Relaxed point defects in Cu2MgSnTe4 (I-42m)

Each is one defect in a periodic cell, named by the atoms that it adds and removes. Nearby atoms may have rearranged, and its site needn't be the most stable one. Unless it was free, the lattice is the bulk crystal's, which may come from another functional.

Ni in place of one Cu atom (Cu11Mg6NiSn6Te24, charge +1, atomic moments summing to 1.7 μB), loosely relaxed in r2SCAN+rVV10:
48
Lattice="3.0986 -9.2959 -6.1495 3.0986 9.2959 -6.1495 9.2959 -3.0986 6.1495" pbc="T T T"
Cu 6.19 -3.115 -9.23
Cu 9.272 0.014 -9.211
Ni 6.202 3.121 -9.146
Te 4.65 -4.665 -7.877
Te 7.743 -1.572 -7.882
Te 4.63 1.527 -7.936
Mg 9.301 -3.107 -6.162
Mg 15.46 -3.104 -6.153
Sn 6.232 0.003 -6.154
Sn 6.206 -6.182 -6.136
Mg 3.131 -3.099 -6.147
Sn 12.391 -0.034 -6.148
Sn 6.167 6.223 -6.132
Te 4.59 -7.724 -4.391
Te 13.942 -4.667 -4.425
Te 7.766 -4.644 -4.416
Te 10.83 -1.563 -4.422
Te 4.655 -1.521 -4.424
Te 7.744 1.568 -4.416
Te 4.644 4.635 -4.426
Cu 9.296 -6.208 -3.082
Cu 6.22 -3.085 -3.093
Cu 12.371 -3.137 -3.087
Cu 3.089 -0.002 -3.078
Cu 9.281 -0.009 -3.088
Cu 6.185 3.091 -3.061
Cu 12.406 3.082 -3.067
Cu 9.281 6.195 -3.081
Te 10.846 -10.852 -1.745
Te 7.761 -7.753 -1.723
Te 10.843 -4.677 -1.712
Te 4.665 -4.617 -1.736
Te 1.538 -1.533 -1.728
Te 7.75 -1.549 -1.718
Te 4.629 1.541 -1.713
Te 10.824 1.548 -1.742
Te 7.742 4.642 -1.73
Mg 6.219 -6.208 -0.002
Sn 9.317 -3.091 -0.001
Mg 6.207 0.01 -0.003
Mg 12.394 0.023 -0.033
Sn 9.289 3.094 -0.001
Te 7.76 -4.644 1.725
Te 4.64 -1.528 1.731
Te 10.872 -1.539 1.709
Te 7.757 1.543 1.728
Te 10.877 -7.788 1.753
Cu 9.308 -0.014 3.066

Ni in place of one Cu atom (Cu11Mg6NiSn6Te24, charge +3), loosely relaxed in r2SCAN+rVV10:
48
Lattice="3.0986 -9.2959 -6.1495 3.0986 9.2959 -6.1495 9.2959 -3.0986 6.1495" pbc="T T T"
Cu 6.18 -3.115 -9.23
Cu 9.258 0.009 -9.205
Ni 6.17 3.113 -9.175
Te 4.652 1.557 -7.984
Te 4.652 -4.673 -7.873
Te 7.727 -1.567 -7.876
Mg 9.308 -3.101 -6.163
Sn 6.206 0.026 -6.166
Sn 6.2 -6.187 -6.104
Mg 3.138 -3.093 -6.143
Mg 15.467 -3.085 -6.132
Sn 12.406 -0.008 -6.123
Te 13.934 -4.659 -4.412
Te 7.763 -4.636 -4.405
Te 10.832 -1.557 -4.422
Te 4.656 -1.525 -4.412
Te 7.735 1.574 -4.424
Te 4.639 4.637 -4.428
Te 4.556 -7.713 -4.337
Cu 9.28 -6.214 -3.081
Cu 6.193 -3.111 -3.079
Cu 12.366 -3.129 -3.069
Cu 3.081 -0.007 -3.079
Cu 9.267 -0.006 -3.102
Cu 6.178 3.088 -3.065
Cu 12.404 3.083 -3.067
Cu 9.281 6.196 -3.076
Te 4.614 -4.666 -1.788
Te 10.816 1.551 -1.764
Te 10.843 -10.85 -1.738
Te 7.756 -7.762 -1.726
Te 10.838 -4.68 -1.724
Te 7.738 -1.553 -1.739
Te 1.53 -1.528 -1.725
Te 4.624 1.54 -1.72
Te 7.742 4.64 -1.737
Mg 12.401 0.033 -0.054
Mg 6.216 -6.19 -0.02
Sn 3.093 -3.076 0.011
Sn 9.313 -3.086 -0.009
Mg 6.21 0.014 -0.003
Sn 9.287 3.098 0
Te 7.762 -4.638 1.721
Te 4.641 -1.518 1.745
Te 10.875 -1.538 1.705
Te 7.76 1.542 1.738
Te 10.904 -7.781 1.797
Cu 9.31 -0.023 3.073

Ni in place of one Cu atom (Cu11Mg6NiSn6Te24, atomic moments summing to 0.9 μB), relaxed in r2SCAN+rVV10:
48
Lattice="3.0986 -9.2959 -6.1495 3.0986 9.2959 -6.1495 9.2959 -3.0986 6.1495" pbc="T T T"
Cu 6.193 -3.106 -9.225
Cu 9.239 0.039 -9.225
Ni 6.17 3.107 -9.165
Te 4.655 -4.658 -7.877
Te 7.728 -1.548 -7.867
Te 4.657 1.532 -7.906
Mg 3.126 -3.093 -6.164
Mg 9.296 -3.094 -6.163
Mg 15.47 -3.1 -6.154
Sn 6.204 -6.204 -6.147
Sn 6.189 0 -6.126
Sn 6.209 6.199 -6.131
Te 4.559 -7.689 -4.407
Te 13.943 -4.655 -4.423
Te 7.756 -4.644 -4.432
Te 4.649 -1.561 -4.409
Te 10.847 -1.555 -4.433
Te 7.759 1.552 -4.424
Te 4.641 4.642 -4.428
Cu 9.289 -6.202 -3.086
Cu 6.205 -3.113 -3.065
Cu 12.389 -3.116 -3.075
Cu 3.091 -0.01 -3.079
Cu 9.29 -0.019 -3.083
Cu 6.197 3.089 -3.08
Te 4.63 -4.656 -1.751
Te 10.84 -10.851 -1.736
Te 7.746 -7.746 -1.729
Te 10.844 -4.667 -1.724
Te 7.747 -1.561 -1.718
Te 1.55 -1.544 -1.702
Te 4.648 1.534 -1.73
Te 10.838 1.538 -1.739
Te 7.741 4.644 -1.731
Sn 9.308 -9.292 0.003
Mg 6.195 -6.193 -0.015
Sn 9.314 -3.102 0.009
Mg 6.204 0.005 -0.003
Mg 12.406 0.001 -0.027
Sn 9.302 3.101 -0.007
Te 10.921 -7.771 1.731
Te 7.759 -4.664 1.735
Te 4.63 -1.506 1.745
Te 10.865 -1.538 1.721
Te 7.757 1.55 1.723
Cu 9.335 -6.223 3.083
Cu 6.182 -3.097 3.062
Cu 9.304 -0.007 3.076

Ni in place of one Cu atom (Cu11Mg6NiSn6Te24, charge +2, atomic moments summing to 0.9 μB), loosely relaxed in r2SCAN+rVV10:
48
Lattice="3.0986 -9.2959 -6.1495 3.0986 9.2959 -6.1495 9.2959 -3.0986 6.1495" pbc="T T T"
Cu 6.192 -3.114 -9.227
Cu 9.273 0.012 -9.206
Ni 6.205 3.117 -9.141
Te 4.655 -4.665 -7.881
Te 7.741 -1.567 -7.885
Te 4.632 1.525 -7.937
Mg 9.301 -3.106 -6.167
Sn 6.23 0.003 -6.156
Sn 6.198 -6.184 -6.128
Mg 3.129 -3.101 -6.147
Sn 12.395 -0.032 -6.146
Sn 6.172 6.229 -6.131
Te 4.587 -7.728 -4.39
Te 13.943 -4.666 -4.427
Te 7.767 -4.644 -4.416
Te 10.832 -1.561 -4.424
Te 4.653 -1.518 -4.425
Te 7.745 1.572 -4.42
Te 4.645 4.637 -4.429
Cu 9.295 -6.21 -3.074
Cu 6.218 -3.084 -3.088
Cu 12.371 -3.138 -3.083
Cu 3.085 0 -3.073
Cu 9.28 -0.008 -3.087
Cu 6.183 3.09 -3.056
Cu 12.409 3.08 -3.066
Cu 9.281 6.194 -3.079
Te 10.824 1.55 -1.75
Te 10.841 -10.853 -1.747
Te 7.764 -7.759 -1.723
Te 10.843 -4.673 -1.714
Te 4.663 -4.614 -1.737
Te 7.754 -1.55 -1.722
Te 1.539 -1.538 -1.732
Te 4.624 1.546 -1.715
Te 7.746 4.641 -1.735
Mg 6.224 -6.203 -0.005
Sn 9.312 -3.094 0.004
Mg 6.203 0.007 -0.005
Mg 12.393 0.026 -0.039
Sn 9.289 3.092 -0.004
Mg 12.363 6.191 -0.009
Te 7.762 -4.644 1.726
Te 4.64 -1.527 1.732
Te 10.872 -1.535 1.707
Te 7.755 1.541 1.727
Te 10.88 -7.795 1.756
Cu 9.306 -0.016 3.075

Ni in place of one Cu atom (Cu31Mg16NiSn16Te64, charge -1), relaxed in r2SCAN+rVV10:
128
Lattice="0 -12.3945 -12.2989 -12.3945 0 -12.2989 12.3945 0 -12.2989" pbc="T T T"
Cu -3.086 -12.379 -33.806
Ni -0.01 -9.299 -33.805
Te -1.531 -10.776 -32.546
Sn -0.056 -12.375 -30.767
Mg -3.065 -9.29 -30.76
Mg 3.068 -9.302 -30.765
Te 1.547 -10.856 -29.03
Te -4.62 -10.843 -29.034
Te -1.544 -7.734 -29.029
Cu -9.293 -12.393 -27.667
Cu -6.18 -9.3 -27.689
Cu 0.003 -9.297 -27.69
Cu 6.178 -9.296 -27.684
Te -7.713 -10.857 -26.338
Te -1.538 -10.855 -26.333
Te 4.653 -10.855 -26.322
Te -4.651 -7.741 -26.327
Te 1.541 -7.743 -26.33
Te -1.54 -4.651 -26.325
Mg 6.209 -12.383 -24.583
Mg 12.393 -12.358 -24.559
Sn -9.314 -9.357 -24.576
Sn -3.096 -9.304 -24.608
Sn 3.101 -9.292 -24.601
Mg -6.202 -6.209 -24.584
Mg 0.007 -6.195 -24.595
Sn -3.092 -3.097 -24.593
Te -4.65 -10.846 -22.868
Te 1.548 -10.846 -22.869
Te 7.755 -10.839 -22.878
Te -7.752 -7.752 -22.88
Te -1.547 -7.746 -22.875
Te 4.654 -7.743 -22.865
Te -4.653 -4.651 -22.867
Te 1.548 -4.646 -22.873
Te -1.546 -1.544 -22.855
Te -10.926 -10.806 -22.784
Cu -9.322 -12.374 -21.539
Cu -6.2 -9.293 -21.526
Cu -0.005 -9.296 -21.521
Cu 6.206 -9.299 -21.523
Cu -9.317 -6.227 -21.505
Cu -3.099 -6.203 -21.522
Cu 3.1 -6.192 -21.524
Cu 0.009 -3.095 -21.515
Te -7.756 -10.844 -20.186
Te -1.556 -10.843 -20.171
Te 4.645 -10.84 -20.171
Te -10.874 -7.824 -20.247
Te -4.639 -7.758 -20.168
Te 1.558 -7.752 -20.173
Te 7.759 -7.749 -20.18
Te -7.763 -4.656 -20.174
Te -1.552 -4.645 -20.176
Te 4.637 -4.634 -20.17
Te -4.639 -1.554 -20.175
Te 1.55 -1.542 -20.16
Sn -6.194 -12.39 -18.457
Sn -12.333 -6.216 -18.466
Sn 6.197 -6.201 -18.456
Mg -3.095 -9.294 -18.433
Mg 3.102 -9.298 -18.437
Sn -6.201 -6.202 -18.447
Sn -0.001 -6.2 -18.447
Mg -9.29 -3.102 -18.437
Mg -3.097 -3.098 -18.439
Mg 3.088 -3.085 -18.442
Sn -6.191 -0.001 -18.447
Te -4.646 -10.843 -16.714
Te 1.552 -10.841 -16.714
Te -7.774 -7.755 -16.736
Te -1.548 -7.749 -16.71
Te 4.647 -7.75 -16.716
Te -10.834 -4.618 -16.702
Te -4.644 -4.646 -16.723
Te 1.555 -4.65 -16.717
Te 7.748 -4.645 -16.722
Te -7.748 -1.552 -16.719
Te -1.557 -1.579 -16.707
Te 4.65 -1.549 -16.719
Cu 0.002 -9.3 -15.356
Cu -9.297 -6.196 -15.372
Cu -3.103 -6.197 -15.369
Cu 3.097 -6.207 -15.367
Cu 9.299 -6.195 -15.376
Cu -6.193 -3.101 -15.373
Cu -0.004 -3.118 -15.361
Cu 6.2 -3.1 -15.373
Cu -3.097 -0.014 -15.373
Cu 3.094 -0.001 -15.374
Cu 9.296 0 -15.365
Te -1.555 -10.846 -14.01
Te 1.555 -7.752 -14.008
Te -4.679 -7.736 -14.04
Te -7.735 -4.655 -14.019
Te -1.535 -4.681 -14.004
Te 4.657 -4.657 -14.024
Te 1.543 -1.551 -14.028
Te -10.86 -1.518 -14.003
Te -4.654 -1.549 -14.016
Te 7.74 -1.546 -14.022
Sn -3.078 -9.238 -12.28
Mg -6.189 -6.194 -12.291
Mg 0.002 -6.235 -12.262
Sn -9.295 -3.092 -12.306
Sn -3.093 -3.108 -12.3
Sn 3.094 -3.108 -12.298
Mg -6.197 -0.002 -12.293
Mg 0.002 -0.001 -12.296
Te -4.643 -4.653 -10.563
Te 1.548 -4.657 -10.557
Te -1.542 -1.551 -10.573
Te -7.756 -1.536 -10.569
Te 4.651 -1.548 -10.573
Te -1.476 -7.782 -10.489
Cu -3.078 -6.216 -9.234
Cu -6.205 -3.096 -9.229
Cu -0.002 -3.108 -9.215
Cu 6.188 -3.103 -9.217
Cu -3.097 -0.003 -9.227
Cu 3.101 -0.004 -9.222
Te -1.548 -4.657 -7.861
Te -4.637 -1.562 -7.874
Te 1.558 -1.559 -7.874
Mg -3.084 -3.107 -6.145
Sn 0.007 -0.001 -6.149
Te -1.553 -1.547 -4.419
Cu 0.001 -3.082 -3.059
